Relaxed structures: Fm-3m Rh(110) on Fm-3m CaF2(110)

2 cells of Rh(110) on 1 of CaF2(110), with [001] along [1-10]; the film is strained by +1.1% and +1.1% in the plane and −0.4% along its normal. The learned potential PET-MAD placed the film on the substrate, for up to three pairs of terminations. DFT then relaxed up to 6 Å on each side of the interface, with the rest of the substrate held and the rest of the film rigid, and the same atoms of each slab alone.

The interface (Ca10F20Rh18), relaxed in r2SCAN+rVV10:
48
Lattice="3.8374 0 0 0 5.4269 0 0 0 43.2" pbc="T T F"
F 0.003 1.426 6.62
F 0.003 4 6.628
Ca 1.921 2.713 6.808
Ca 0.001 0 8.479
F 1.921 1.349 8.583
F 1.921 4.078 8.584
F 0.001 1.355 10.466
Ca 1.919 2.713 10.502
F 0.001 4.071 10.467
Ca 0 0 12.396
F 1.919 1.357 12.396
F 1.919 4.07 12.396
F 0 1.357 14.315
Ca 1.919 2.713 14.315
F 0 4.07 14.315
Ca 0 0 16.233
F 1.919 1.357 16.233
F 1.919 4.07 16.233
F 0 1.357 18.152
Ca 1.919 2.713 18.152
F 0 4.07 18.152
Ca 0 0.001 20.063
F 1.919 1.358 20.066
F 1.919 4.072 20.065
F 0 1.36 21.973
Ca 1.919 2.716 21.997
F 0 4.072 21.974
Ca 0 0.004 23.858
F 1.919 1.33 23.855
F 1.919 4.106 23.855
Rh 1.918 1.381 26.102
Rh 1.918 4.061 26.102
Rh 3.837 0.008 27.309
Rh 3.837 2.721 27.34
Rh 1.918 1.362 28.626
Rh 1.918 4.081 28.625
Rh 0 0.008 30.001
Rh 0 2.722 30.005
Rh 1.918 1.365 31.332
Rh 1.918 4.078 31.332
Rh 3.837 0.008 32.619
Rh 3.837 2.721 32.619
Rh 1.922 1.366 33.983
Rh 1.922 4.079 33.983
Rh 0.003 0.005 35.338
Rh 0.003 2.719 35.338
Rh 1.922 1.361 36.521
Rh 1.922 4.074 36.521

The strained slab of Fm-3m Rh(110) alone (Rh18), relaxed in r2SCAN+rVV10:
18
Lattice="3.8374 0 0 0 5.4269 0 0 0 24" pbc="T T F"
Rh 1.913 1.377 6.803
Rh 1.913 4.09 6.803
Rh 3.831 0.02 7.998
Rh 3.831 2.733 7.998
Rh 1.912 1.377 9.342
Rh 1.912 4.091 9.342
Rh 3.831 0.021 10.69
Rh 3.831 2.734 10.69
Rh 1.912 1.377 12.01
Rh 1.912 4.091 12.01
Rh 3.831 0.02 13.298
Rh 3.831 2.733 13.298
Rh 1.916 1.378 14.662
Rh 1.916 4.092 14.662
Rh 3.834 0.018 16.017
Rh 3.834 2.731 16.017
Rh 1.916 1.373 17.199
Rh 1.916 4.086 17.199
